Relaxed point defects in BiIrSe (P213)

Each is one defect in a periodic cell, named by the atoms that it adds and removes. Nearby atoms may have rearranged, and its site needn't be the most stable one. Unless it was free, the lattice is the bulk crystal's, which may come from another functional.

Se in place of one Bi atom (Bi15Ir16Se17, charge -1), relaxed in r2SCAN:
48
Lattice="6.3447 -6.3447 -6.3447 6.3447 6.3447 -6.3447 6.3447 -6.3447 6.3447" pbc="T T T"
Se 13.453 -0.795 -10.295
Ir 12.607 -3.09 -9.59
Ir 9.448 -0.097 -9.412
Se 10.264 -2.421 -8.693
Bi 13.497 -2.34 -7.157
Se 15.097 -5.559 -7.106
Se 8.764 0.764 -7.101
Ir 9.567 -3.267 -6.361
Ir 15.933 -3.249 -6.447
Ir 6.409 -6.261 -6.254
Ir 12.765 -6.259 -6.254
Ir 6.423 0.092 -6.257
Se 5.593 2.406 -5.578
Se 11.903 -3.951 -5.549
Bi 10.337 -0.845 -5.486
Se 8.503 -4.199 -4.199
Bi 15.043 -4.009 -4.003
Bi 8.699 2.357 -4
Se 13.45 -7.104 -3.93
Se 7.146 -0.788 -3.942
Ir 12.61 -9.415 -3.262
Ir 6.361 -3.1 -3.278
Ir 12.614 -3.068 -3.246
Ir 9.432 -6.379 -3.112
Ir 3.119 -0.103 -3.088
Ir 9.449 -0.079 -3.073
Se 10.276 -8.683 -2.424
Bi 5.548 -5.524 -2.359
Se 3.997 -2.424 -2.432
Se 10.28 -2.41 -2.416
Bi 5.539 0.815 -2.352
Bi 11.852 -5.487 -2.341
Bi 13.493 -8.692 -0.809
Se 8.739 -5.534 -0.794
Bi 7.198 -2.336 -0.842
Bi 13.51 -2.324 -0.827
Se 2.391 0.777 -0.787
Ir 3.261 -3.262 -0.099
Ir 9.615 -3.243 -0.088
Ir 6.411 -6.254 0.095
Se 11.909 -10.304 0.757
Bi 10.328 -7.161 0.804
Se 5.591 -3.939 0.758
Bi 3.976 -0.815 0.804
Bi 10.342 -0.827 0.826
Bi 8.7 -4.008 2.35
Se 7.12 -7.113 2.418
Bi 5.523 -5.513 4.01

Se in place of one Ir atom (Bi16Ir15Se17, charge +1), relaxed in r2SCAN:
48
Lattice="6.3447 -6.3447 -6.3447 6.3447 6.3447 -6.3447 6.3447 -6.3447 6.3447" pbc="T T T"
Se 13.502 -0.862 -10.106
Ir 12.598 -3.111 -9.559
Ir 9.451 -0.07 -9.404
Se 10.296 -2.392 -8.741
Bi 7.182 -2.345 -7.154
Se 15.094 -5.542 -7.109
Bi 13.488 -2.325 -7.149
Se 8.78 0.77 -7.105
Ir 9.626 -3.256 -6.441
Ir 6.451 0.11 -6.271
Ir 12.783 -6.262 -6.234
Se 11.928 -3.953 -5.566
Se 5.568 2.414 -5.554
Bi 10.333 -7.155 -5.513
Bi 10.34 -0.834 -5.521
Bi 8.682 -4.019 -4.017
Bi 15.05 -3.981 -4.004
Bi 8.695 2.351 -3.982
Se 13.459 -7.108 -3.917
Se 7.132 -0.768 -3.95
Ir 12.639 -9.403 -3.257
Ir 6.265 -3.05 -3.26
Ir 12.609 -3.091 -3.281
Ir 9.448 -6.438 -3.053
Ir 3.155 -0.1 -3.112
Ir 9.427 -0.091 -3.096
Se 10.295 -8.728 -2.398
Bi 5.55 -5.507 -2.354
Se 3.957 -2.392 -2.405
Se 10.264 -2.414 -2.427
Bi 11.865 -5.508 -2.349
Bi 5.555 0.806 -2.334
Bi 13.566 -2.518 -0.883
Se 2.584 0.816 -0.868
Se 8.74 -5.56 -0.756
Bi 7.164 -2.334 -0.834
Ir 9.573 -9.553 -0.099
Ir 3.284 -3.261 -0.075
Ir 9.582 -3.272 -0.102
Se 12.633 -0.062 -0.054
Ir 6.41 -6.234 0.106
Se 11.82 -10.116 0.816
Bi 10.355 -7.144 0.799
Se 5.591 -3.926 0.762
Bi 10.154 -0.88 0.864
Bi 8.723 -4.008 2.348
Se 7.128 -7.114 2.411
Bi 5.476 -5.47 3.822

Se in place of one Ir atom (Bi16Ir15Se17, charge +3, atomic moments summing to 1.7 μB), relaxed in r2SCAN:
48
Lattice="6.3447 -6.3447 -6.3447 6.3447 6.3447 -6.3447 6.3447 -6.3447 6.3447" pbc="T T T"
Se 13.5 -0.861 -10.054
Ir 9.449 -0.069 -9.399
Se 10.294 -2.391 -8.748
Bi 7.182 -2.339 -7.161
Se 15.089 -5.539 -7.123
Bi 13.479 -2.324 -7.139
Se 8.776 0.768 -7.105
Ir 9.615 -3.276 -6.444
Ir 6.453 0.121 -6.272
Ir 12.799 -6.256 -6.232
Se 11.925 -3.962 -5.565
Bi 10.357 -7.177 -5.49
Bi 10.334 -0.843 -5.519
Bi 8.674 -4.02 -4.012
Bi 15.045 -3.985 -4.004
Se 7.14 -0.763 -3.955
Bi 8.701 2.345 -3.989
Se 13.466 -7.102 -3.919
Ir 12.639 -9.393 -3.261
Ir 12.596 -3.085 -3.291
Ir 6.255 -3.042 -3.27
Ir 6.253 3.251 -3.258
Ir 3.113 -0.102 -3.097
Ir 9.422 -0.102 -3.077
Ir 9.435 -6.442 -3.049
Se 10.296 -8.735 -2.394
Se 3.95 -2.386 -2.402
Se 10.268 -2.423 -2.43
Bi 5.529 -5.486 -2.33
Bi 11.859 -5.516 -2.35
Bi 5.567 0.809 -2.339
Bi 13.562 -2.546 -0.885
Se 2.656 0.815 -0.868
Se 8.73 -5.555 -0.757
Bi 7.174 -2.335 -0.837
Ir 9.573 -9.571 -0.099
Ir 3.289 -3.26 -0.075
Ir 9.605 -3.276 -0.107
Se 12.669 -0.063 -0.066
Ir 6.408 -6.231 0.116
Se 11.803 -10.076 0.83
Bi 10.354 -7.131 0.8
Se 11.904 -3.951 0.783
Se 5.592 -3.923 0.764
Bi 10.143 -0.878 0.87
Bi 8.719 -3.999 2.342
Se 7.133 -7.122 2.395
Bi 5.476 -5.461 3.797

Se in place of one Ir atom (Bi16Ir15Se17, charge +2, atomic moments summing to 0.8 μB), loosely relaxed in r2SCAN:
48
Lattice="6.3447 -6.3447 -6.3447 6.3447 6.3447 -6.3447 6.3447 -6.3447 6.3447" pbc="T T T"
Se 13.51 -0.863 -10.097
Ir 12.591 -3.102 -9.582
Ir 9.458 -0.063 -9.399
Se 10.294 -2.388 -8.744
Bi 7.171 -2.341 -7.15
Bi 13.482 -2.327 -7.151
Se 15.096 -5.535 -7.116
Se 8.781 0.771 -7.104
Ir 9.616 -3.269 -6.441
Ir 6.455 0.12 -6.268
Ir 12.793 -6.262 -6.231
Se 11.926 -3.953 -5.567
Se 5.565 2.411 -5.559
Bi 10.35 -7.171 -5.489
Bi 10.337 -0.84 -5.522
Bi 8.679 -4.02 -4.013
Bi 15.053 -3.979 -4.004
Se 7.131 -0.762 -3.95
Bi 8.696 2.347 -3.984
Se 13.465 -7.101 -3.916
Ir 12.64 -9.396 -3.257
Ir 12.607 -3.094 -3.285
Ir 6.267 -3.043 -3.265
Ir 3.106 -0.102 -3.092
Ir 9.423 -0.1 -3.085
Ir 9.439 -6.438 -3.04
Se 10.293 -8.732 -2.395
Se 3.957 -2.39 -2.406
Se 10.271 -2.419 -2.429
Bi 5.551 -5.496 -2.349
Bi 11.86 -5.511 -2.349
Bi 5.56 0.809 -2.332
Bi 13.568 -2.533 -0.888
Se 2.635 0.82 -0.859
Bi 7.168 -2.335 -0.837
Se 8.735 -5.558 -0.748
Ir 9.572 -9.55 -0.095
Ir 3.289 -3.261 -0.076
Ir 9.591 -3.274 -0.11
Se 12.641 -0.08 -0.074
Ir 6.408 -6.233 0.105
Se 11.816 -10.115 0.816
Bi 10.358 -7.137 0.807
Se 5.592 -3.924 0.762
Bi 10.137 -0.882 0.868
Bi 8.718 -4.001 2.346
Se 7.124 -7.123 2.389
Bi 5.477 -5.465 3.802

Se in place of one Ir atom (Bi16Ir15Se17, charge +4, atomic moments summing to 0.8 μB), loosely relaxed in r2SCAN:
48
Lattice="6.3447 -6.3447 -6.3447 6.3447 6.3447 -6.3447 6.3447 -6.3447 6.3447" pbc="T T T"
Se 13.511 -0.87 -10.044
Ir 9.45 -0.064 -9.392
Se 10.297 -2.387 -8.754
Bi 7.183 -2.335 -7.166
Se 15.087 -5.542 -7.132
Bi 13.478 -2.324 -7.14
Se 8.775 0.77 -7.103
Ir 9.615 -3.295 -6.449
Ir 15.918 -3.235 -6.44
Ir 6.455 0.129 -6.268
Ir 12.805 -6.256 -6.224
Se 11.928 -3.961 -5.562
Bi 10.365 -7.189 -5.471
Bi 16.476 -7.222 -5.466
Bi 10.332 -0.85 -5.524
Bi 8.67 -4.026 -4.011
Bi 15.045 -3.985 -4.001
Se 7.142 -0.762 -3.956
Bi 8.702 2.342 -3.993
Se 13.468 -7.095 -3.918
Ir 12.639 -9.388 -3.265
Ir 12.595 -3.08 -3.29
Ir 6.25 -3.038 -3.278
Ir 6.249 3.254 -3.278
Ir 9.421 -0.107 -3.072
Ir 9.429 -6.448 -3.034
Se 10.295 -8.744 -2.39
Se 3.946 -2.382 -2.4
Se 10.269 -2.426 -2.432
Bi 5.528 -5.484 -2.326
Bi 11.854 -5.515 -2.349
Bi 5.579 0.809 -2.331
Bi 13.56 -2.551 -0.883
Se 2.703 0.815 -0.869
Se 8.727 -5.549 -0.752
Bi 7.171 -2.335 -0.838
Ir 3.291 -3.26 -0.076
Ir 9.609 -3.273 -0.111
Se 12.669 -0.063 -0.076
Ir 6.411 -6.23 0.116
Se 11.799 -10.06 0.828
Bi 10.35 -7.127 0.803
Se 11.898 -3.952 0.778
Se 5.59 -3.923 0.762
Bi 8.713 -3.989 2.341
Se 7.137 -7.128 2.374
Ir 9.416 -6.443 3.263
Bi 5.481 -5.456 3.78

Se in place of one Bi atom (Bi35Ir36Se37, charge +1), relaxed in r2SCAN:
108
Lattice="0 -6.3447 -12.6894 -12.6894 0 6.3447 -6.3447 12.6894 0" pbc="T T T"
Bi -3.993 -3.996 -10.347
Se -5.568 -0.768 -10.285
Bi -4.004 2.353 -10.346
Se -5.59 5.587 -10.319
Ir -6.428 -3.094 -9.572
Ir -6.433 3.254 -9.603
Ir -9.606 -0.095 -9.41
Ir -3.232 -0.08 -9.443
Ir -9.602 6.264 -9.439
Se -2.321 -2.431 -8.78
Se -8.752 3.937 -8.753
Bi -7.168 -5.531 -8.685
Se -8.775 -2.432 -8.664
Bi -7.167 0.816 -8.689
Bi -7.155 7.15 -8.705
Bi -11.881 -2.361 -7.157
Bi -5.506 -2.349 -7.16
Bi -11.863 3.992 -7.167
Bi -5.529 3.997 -7.175
Se -10.307 -5.584 -7.104
Se -10.283 0.769 -7.103
Se -3.934 0.779 -7.122
Se -10.277 7.115 -7.115
Ir -3.067 -3.26 -6.438
Ir -15.78 3.085 -6.433
Ir -9.432 3.083 -6.425
Ir -12.617 -6.28 -6.28
Ir -9.484 -3.294 -6.305
Ir -12.596 0.082 -6.26
Ir -6.254 0.083 -6.261
Ir -12.602 6.428 -6.257
Ir -6.258 6.43 -6.268
Se -13.447 -3.968 -5.588
Se -7.113 -3.95 -5.557
Se -13.459 2.405 -5.576
Se -7.114 2.401 -5.574
Se -7.106 8.745 -5.583
Bi -15.034 -0.826 -5.532
Bi -8.687 -0.83 -5.513
Bi -2.347 -0.822 -5.531
Bi -15.05 5.53 -5.542
Bi -8.694 5.518 -5.522
Se -10.314 -3.97 -3.97
Se -11.904 -0.762 -3.956
Bi -10.341 2.341 -3.987
Bi -4 2.346 -4.007
Se -5.579 5.579 -3.952
Bi -10.352 8.7 -3.998
Se -5.581 -0.762 -3.949
Se -11.925 5.588 -3.949
Ir -12.652 -3.141 -3.298
Ir -6.477 -3.081 -3.252
Ir -12.779 3.277 -3.262
Ir -6.435 3.254 -3.256
Ir -6.432 9.596 -3.269
Ir -9.596 -0.124 -3.083
Ir -3.259 -0.087 -3.1
Ir -9.606 6.263 -3.09
Ir -15.986 6.382 -3.147
Se -8.772 -2.423 -2.433
Se -8.752 3.941 -2.402
Se -15.118 4.026 -2.445
Se -8.752 10.282 -2.413
Bi -13.505 0.837 -2.348
Bi -7.161 0.818 -2.338
Bi -13.519 7.174 -2.341
Bi -7.167 7.163 -2.345
Bi -11.856 -2.342 -0.835
Se -10.28 0.772 -0.762
Se -3.939 0.771 -0.775
Bi -11.864 3.995 -0.823
Bi -5.52 3.992 -0.823
Se -16.637 7.137 -0.777
Se -10.278 7.107 -0.765
Se -3.937 7.116 -0.775
Bi -11.869 10.34 -0.82
Bi -5.526 10.326 -0.836
Ir -15.785 3.11 -0.097
Ir -9.427 3.093 -0.072
Ir -3.085 3.087 -0.088
Ir -15.77 9.441 -0.135
Ir -9.437 9.424 -0.088
Ir -12.6 0.085 0.077
Ir -6.254 0.086 0.092
Ir -12.601 6.427 0.082
Ir -6.255 6.424 0.087
Bi -8.692 -0.822 0.823
Se -13.462 2.405 0.766
Se -7.109 2.405 0.787
Bi -15.04 5.529 0.814
Bi -8.688 5.515 0.844
Se -13.455 8.747 0.768
Se -7.116 8.742 0.768
Bi -8.705 11.856 0.816
Bi -16.684 8.698 2.33
Bi -10.343 8.682 2.35
Se -11.924 -0.767 2.39
Bi -10.344 2.345 2.36
Se -11.924 5.576 2.399
Se -11.919 11.921 2.401
Ir -12.776 3.253 3.088
Ir -12.775 9.597 3.092
Ir -15.946 6.268 3.244
Ir -9.604 -0.084 3.258
Se -15.099 3.942 3.929
Se -15.095 10.282 3.933
Bi -13.519 0.816 3.987
Bi -13.512 7.163 4

One Se vacancy (Bi16Ir16Se15), loosely relaxed in r2SCAN:
47
Lattice="6.3447 -6.3447 -6.3447 6.3447 6.3447 -6.3447 6.3447 -6.3447 6.3447" pbc="T T T"
Se 10.283 -2.411 -8.764
Bi 7.175 -2.354 -7.156
Bi 13.508 -2.345 -7.186
Se 8.739 -5.566 -7.079
Se 8.742 0.756 -7.127
Ir 9.619 -3.255 -6.423
Ir 15.947 -3.267 -6.447
Ir 9.583 3.076 -6.445
Ir 6.409 -6.27 -6.272
Ir 12.764 -6.263 -6.268
Ir 6.414 0.086 -6.264
Se 5.61 -3.959 -5.57
Se 11.945 -3.961 -5.607
Bi 10.328 -7.171 -5.515
Bi 10.326 -0.832 -5.5
Se 7.139 -7.09 -3.957
Se 13.45 -7.139 -3.951
Bi 15.073 -4.024 -4.024
Se 7.084 -0.751 -3.957
Se 13.449 -0.797 -3.964
Bi 8.675 2.39 -4.016
Bi 8.99 -3.744 -3.694
Ir 12.645 -3.118 -3.346
Ir 6.25 3.265 -3.266
Ir 6.291 -3.064 -3.249
Ir 15.786 -6.46 -3.114
Ir 9.45 -6.432 -3.075
Ir 9.349 -0.041 -3.119
Se 10.311 -8.761 -2.391
Bi 5.54 -5.51 -2.366
Bi 11.87 -5.505 -2.358
Se 3.926 -2.425 -2.408
Bi 11.816 0.783 -2.36
Bi 5.503 0.824 -2.349
Bi 13.466 -2.354 -0.872
Se 8.731 -5.607 -0.757
Bi 7.18 -2.347 -0.829
Se 8.731 0.766 -0.793
Ir 9.551 -3.349 -0.058
Ir 6.41 -6.269 0.08
Bi 10.336 -7.187 0.818
Se 5.575 -3.958 0.752
Se 11.905 -3.967 0.757
Bi 10.329 -0.882 0.767
Bi 8.677 -4.025 2.38
Ir 6.262 -3.098 3.083
Ir 9.425 -6.457 3.262

One Se vacancy (Bi16Ir16Se15, charge +2), loosely relaxed in r2SCAN:
47
Lattice="6.3447 -6.3447 -6.3447 6.3447 6.3447 -6.3447 6.3447 -6.3447 6.3447" pbc="T T T"
Se 13.447 -0.768 -10.284
Ir 12.586 -3.072 -9.591
Se 10.297 -2.397 -8.741
Bi 7.168 -2.327 -7.167
Bi 13.494 -2.326 -7.168
Se 8.746 -5.588 -7.1
Se 15.075 -5.553 -7.122
Se 8.753 0.754 -7.105
Ir 15.937 -3.25 -6.455
Ir 9.614 -3.252 -6.409
Ir 9.603 3.074 -6.444
Ir 6.411 -6.263 -6.26
Ir 12.778 -6.262 -6.253
Ir 6.417 0.103 -6.254
Se 11.966 -3.96 -5.588
Se 5.566 2.375 -5.553
Bi 10.336 -0.818 -5.461
Bi 8.649 -4.048 -4.05
Bi 15.109 -4.024 -4.031
Se 7.101 -0.726 -3.952
Bi 8.669 2.423 -4.023
Se 13.445 -7.118 -3.933
Ir 12.613 -9.418 -3.265
Ir 6.309 -3.076 -3.254
Ir 12.713 -3.085 -3.346
Ir 9.445 -6.397 -3.058
Ir 15.766 -6.448 -3.086
Ir 3.104 -0.114 -3.085
Ir 9.344 0.017 -3.094
Se 10.303 -8.729 -2.405
Se 3.958 -2.41 -2.399
Bi 5.521 -5.518 -2.33
Bi 11.885 -5.455 -2.348
Bi 5.517 0.817 -2.332
Bi 11.826 0.801 -2.35
Bi 13.476 -2.344 -0.862
Bi 7.222 -2.346 -0.815
Se 8.732 -5.589 -0.723
Ir 9.594 -3.348 -0.003
Ir 6.42 -6.25 0.105
Se 11.929 -10.293 0.749
Se 5.585 -3.942 0.747
Bi 10.347 -7.178 0.816
Bi 10.329 -0.869 0.785
Bi 4.004 -0.831 0.833
Se 7.132 -7.127 2.384
Bi 8.675 -4.034 2.414

One Se vacancy (Bi16Ir16Se15, charge -1, atomic moments summing to 0.8 μB), loosely relaxed in r2SCAN:
47
Lattice="6.3447 -6.3447 -6.3447 6.3447 6.3447 -6.3447 6.3447 -6.3447 6.3447" pbc="T T T"
Se 10.277 -2.408 -8.766
Bi 7.172 -2.366 -7.167
Bi 13.506 -2.352 -7.195
Se 8.734 -5.572 -7.095
Se 8.745 0.749 -7.124
Ir 15.944 -3.281 -6.453
Ir 9.573 3.084 -6.455
Ir 9.602 -3.276 -6.431
Ir 6.405 -6.274 -6.273
Ir 12.757 -6.271 -6.274
Ir 6.415 0.076 -6.269
Se 5.602 -3.964 -5.575
Se 11.938 -3.968 -5.615
Bi 10.318 -7.169 -5.517
Bi 10.327 -0.856 -5.486
Se 7.134 -7.102 -3.964
Bi 15.069 -4.033 -4.027
Se 7.091 -0.771 -3.959
Se 13.448 -0.804 -3.97
Bi 8.677 2.374 -4.027
Se 13.437 -7.139 -3.949
Bi 8.996 -3.754 -3.697
Ir 12.644 -3.122 -3.351
Ir 6.291 -3.082 -3.265
Ir 6.255 3.262 -3.28
Ir 15.782 -6.462 -3.112
Ir 9.435 -6.442 -3.08
Ir 9.353 -0.048 -3.114
Se 10.304 -8.774 -2.404
Bi 5.536 -5.521 -2.375
Bi 11.851 -5.501 -2.355
Se 3.923 -2.421 -2.418
Bi 5.506 0.819 -2.36
Bi 11.814 0.768 -2.363
Bi 13.458 -2.353 -0.879
Se 8.729 -5.611 -0.767
Bi 7.187 -2.351 -0.845
Se 8.731 0.748 -0.793
Ir 9.559 -3.349 -0.074
Ir 6.405 -6.275 0.075
Se 5.565 -3.961 0.741
Se 11.905 -3.972 0.746
Bi 10.332 -7.198 0.812
Bi 10.326 -0.888 0.772
Bi 8.681 -4.023 2.366
Ir 6.259 -3.118 3.075
Ir 9.423 -6.458 3.253

One Se vacancy (Bi16Ir16Se15, charge +1, atomic moments summing to 0.7 μB), loosely relaxed in r2SCAN:
47
Lattice="6.3447 -6.3447 -6.3447 6.3447 6.3447 -6.3447 6.3447 -6.3447 6.3447" pbc="T T T"
Se 10.288 -2.408 -8.758
Bi 11.868 0.818 -8.697
Bi 13.501 -2.344 -7.185
Se 8.74 -5.587 -7.097
Se 8.747 0.745 -7.121
Ir 15.943 -3.269 -6.467
Ir 9.588 3.066 -6.454
Ir 9.607 -3.259 -6.424
Ir 6.406 -6.274 -6.273
Ir 12.769 -6.269 -6.265
Ir 6.415 0.089 -6.259
Se 5.594 -3.959 -5.591
Se 11.951 -3.967 -5.607
Bi 10.331 -0.835 -5.482
Se 7.114 -7.112 -3.957
Bi 15.086 -4.033 -4.04
Se 13.463 -0.799 -3.968
Se 7.091 -0.749 -3.956
Bi 8.67 2.396 -4.027
Se 13.441 -7.135 -3.946
Bi 8.778 -3.936 -3.92
Ir 12.674 -3.109 -3.354
Ir 6.296 -3.079 -3.254
Ir 6.242 3.259 -3.263
Ir 15.772 -6.462 -3.106
Ir 9.45 -6.432 -3.073
Ir 3.091 -0.124 -3.09
Ir 9.347 -0.025 -3.113
Se 10.31 -8.752 -2.411
Bi 11.872 -5.484 -2.353
Se 3.942 -2.426 -2.41
Bi 11.819 0.779 -2.361
Bi 5.507 0.812 -2.346
Bi 13.464 -2.357 -0.875
Bi 13.508 -8.687 -0.829
Bi 7.202 -2.353 -0.829
Se 8.73 0.766 -0.791
Se 8.732 -5.608 -0.746
Ir 9.573 -3.356 -0.039
Ir 6.415 -6.268 0.087
Se 5.575 -3.959 0.739
Bi 10.34 -7.194 0.811
Se 11.903 -3.976 0.77
Bi 10.328 -0.885 0.772
Bi 3.995 -0.843 0.819
Bi 8.677 -4.04 2.387
Ir 6.265 -3.097 3.07

One Se vacancy (Bi16Ir16Se15, charge +2), loosely relaxed in HSE06:
47
Lattice="6.3447 -6.3447 -6.3447 6.3447 6.3447 -6.3447 6.3447 -6.3447 6.3447" pbc="T T T"
Se 13.439 -0.761 -10.274
Ir 12.589 -3.073 -9.586
Se 10.292 -2.396 -8.747
Bi 13.497 -2.33 -7.164
Se 15.078 -5.555 -7.117
Se 8.754 0.753 -7.1
Ir 9.611 -3.25 -6.411
Ir 9.601 3.076 -6.439
Ir 6.415 -6.263 -6.26
Ir 12.777 -6.265 -6.257
Ir 6.416 0.099 -6.253
Se 11.973 -3.956 -5.599
Se 5.572 2.379 -5.555
Bi 10.326 -0.808 -5.47
Bi 8.626 -4.071 -4.07
Bi 15.123 -4.017 -4.032
Bi 8.671 2.436 -4.018
Se 13.441 -7.115 -3.932
Se 7.094 -0.72 -3.946
Ir 12.729 -3.093 -3.355
Ir 6.303 -3.079 -3.254
Ir 9.449 -6.397 -3.061
Ir 15.765 -6.441 -3.087
Ir 3.108 -0.111 -3.085
Ir 9.339 0.036 -3.1
Se 10.304 -8.733 -2.409
Bi 11.898 -5.465 -2.352
Se 3.952 -2.41 -2.399
Bi 11.828 0.802 -2.352
Bi 5.522 -5.518 -2.33
Bi 5.522 0.818 -2.336
Bi 13.476 -2.349 -0.862
Bi 13.509 -8.671 -0.822
Bi 7.211 -2.353 -0.805
Se 8.735 -5.598 -0.717
Se 2.411 0.749 -0.749
Ir 9.597 -9.593 -0.111
Ir 9.585 -3.354 0.019
Ir 6.418 -6.255 0.103
Se 11.936 -10.286 0.741
Se 5.589 -3.941 0.744
Bi 10.343 -7.177 0.814
Bi 10.325 -0.866 0.785
Bi 4.003 -0.831 0.83
Se 7.129 -7.119 2.389
Bi 8.679 -4.031 2.429
Ir 6.273 -3.078 3.079

One Se vacancy (Bi16Ir16Se15, charge +1, atomic moments summing to 0.7 μB), relaxed in HSE06:
47
Lattice="6.3447 -6.3447 -6.3447 6.3447 6.3447 -6.3447 6.3447 -6.3447 6.3447" pbc="T T T"
Se 10.281 -2.412 -8.767
Bi 11.872 0.814 -8.699
Bi 13.5 -2.346 -7.182
Se 8.747 -5.593 -7.092
Se 8.75 0.741 -7.114
Ir 15.944 -3.264 -6.466
Ir 9.587 3.068 -6.452
Ir 9.61 -3.255 -6.427
Ir 6.407 -6.278 -6.273
Ir 12.77 -6.272 -6.266
Ir 6.414 0.084 -6.26
Se 5.599 -3.956 -5.599
Se 11.959 -3.961 -5.617
Bi 10.326 -0.826 -5.487
Bi 15.096 -4.029 -4.039
Se 13.46 -0.792 -3.961
Bi 8.672 2.406 -4.023
Se 7.11 -7.107 -3.949
Se 13.436 -7.13 -3.94
Bi 8.762 -3.953 -3.934
Se 7.082 -0.741 -3.95
Ir 12.687 -3.116 -3.36
Ir 6.29 -3.08 -3.253
Ir 6.243 3.257 -3.26
Ir 15.771 -6.458 -3.105
Ir 9.454 -6.433 -3.073
Ir 3.096 -0.121 -3.089
Ir 9.342 -0.008 -3.116
Se 10.306 -8.758 -2.417
Bi 11.881 -5.49 -2.357
Se 3.933 -2.431 -2.414
Bi 11.822 0.78 -2.364
Bi 5.512 0.811 -2.347
Bi 13.463 -2.362 -0.874
Bi 13.506 -8.692 -0.826
Bi 7.196 -2.358 -0.822
Se 8.735 0.765 -0.783
Se 8.739 -5.615 -0.739
Ir 9.569 -3.358 -0.026
Ir 6.416 -6.27 0.087
Se 5.58 -3.955 0.735
Bi 10.337 -7.191 0.808
Se 11.91 -3.972 0.766
Bi 10.323 -0.881 0.772
Bi 3.991 -0.839 0.817
Bi 8.68 -4.037 2.396
Ir 6.266 -3.099 3.07

One Se vacancy (Bi16Ir16Se15), relaxed in HSE06:
47
Lattice="6.3447 -6.3447 -6.3447 6.3447 6.3447 -6.3447 6.3447 -6.3447 6.3447" pbc="T T T"
Se 10.278 -2.409 -8.766
Bi 7.171 -2.36 -7.157
Bi 13.506 -2.346 -7.182
Se 8.742 -5.568 -7.076
Se 8.746 0.751 -7.119
Ir 9.62 -3.248 -6.42
Ir 9.578 3.076 -6.444
Ir 6.408 -6.275 -6.275
Ir 12.768 -6.27 -6.262
Ir 6.415 0.079 -6.267
Se 5.61 -3.958 -5.578
Se 11.951 -3.961 -5.617
Bi 10.327 -0.824 -5.495
Se 7.13 -7.093 -3.955
Bi 15.085 -4.017 -4.023
Se 13.453 -0.788 -3.96
Se 7.075 -0.747 -3.952
Bi 8.677 2.406 -4.013
Se 13.442 -7.128 -3.936
Bi 8.964 -3.774 -3.716
Ir 12.662 -3.124 -3.358
Ir 6.246 3.26 -3.262
Ir 6.282 -3.065 -3.247
Ir 15.783 -6.453 -3.112
Ir 9.451 -6.437 -3.078
Ir 3.088 -0.107 -3.082
Ir 9.337 -0.014 -3.123
Se 10.315 -8.764 -2.397
Bi 5.542 -5.517 -2.367
Bi 11.868 -5.501 -2.357
Se 3.92 -2.425 -2.406
Bi 11.819 0.787 -2.365
Bi 5.51 0.821 -2.342
Bi 13.463 -2.36 -0.872
Se 8.737 -5.613 -0.754
Bi 7.18 -2.353 -0.827
Se 8.736 0.767 -0.78
Ir 9.606 -9.604 -0.105
Ir 9.552 -3.354 -0.048
Ir 6.414 -6.269 0.081
Se 5.577 -3.956 0.744
Bi 10.333 -7.183 0.816
Se 11.914 -3.969 0.758
Bi 10.323 -0.881 0.776
Bi 3.98 -0.826 0.823
Bi 8.688 -4.02 2.385
Ir 6.266 -3.101 3.074

One Se vacancy (Bi16Ir16Se15, charge -2), relaxed in HSE06:
47
Lattice="6.3447 -6.3447 -6.3447 6.3447 6.3447 -6.3447 6.3447 -6.3447 6.3447" pbc="T T T"
Ir 9.449 -0.098 -9.444
Se 10.277 -2.395 -8.768
Bi 7.172 -2.366 -7.16
Bi 13.506 -2.346 -7.187
Se 8.733 -5.569 -7.091
Se 8.758 0.748 -7.105
Ir 9.59 -3.284 -6.436
Ir 15.949 -3.274 -6.439
Ir 9.578 3.095 -6.44
Ir 6.4 -6.277 -6.268
Ir 12.762 -6.266 -6.265
Ir 6.417 0.08 -6.271
Se 5.603 -3.957 -5.576
Se 11.942 -3.955 -5.61
Bi 10.314 -7.156 -5.515
Bi 10.334 -0.866 -5.461
Se 7.134 -7.094 -3.957
Bi 15.076 -4.022 -4.011
Se 7.098 -0.763 -3.952
Se 13.453 -0.783 -3.961
Bi 8.687 2.387 -4.019
Se 13.429 -7.116 -3.926
Bi 8.992 -3.753 -3.698
Ir 6.279 -3.076 -3.275
Ir 12.663 -3.103 -3.345
Ir 6.267 3.274 -3.28
Ir 9.433 -6.446 -3.08
Ir 3.082 -0.096 -3.08
Ir 9.356 -0.017 -3.103
Se 10.304 -8.781 -2.396
Bi 5.547 -5.512 -2.377
Se 3.91 -2.408 -2.406
Bi 5.52 0.828 -2.355
Bi 11.82 0.776 -2.36
Bi 11.839 -5.47 -2.346
Bi 7.205 -2.341 -0.855
Bi 13.468 -2.35 -0.869
Se 8.741 -5.605 -0.766
Se 8.744 0.75 -0.771
Ir 9.569 -3.34 -0.049
Ir 6.407 -6.266 0.08
Se 11.921 -3.959 0.744
Se 5.581 -3.944 0.741
Bi 10.331 -7.186 0.819
Bi 10.32 -0.879 0.791
Bi 8.688 -4.006 2.379
Ir 6.257 -3.12 3.086
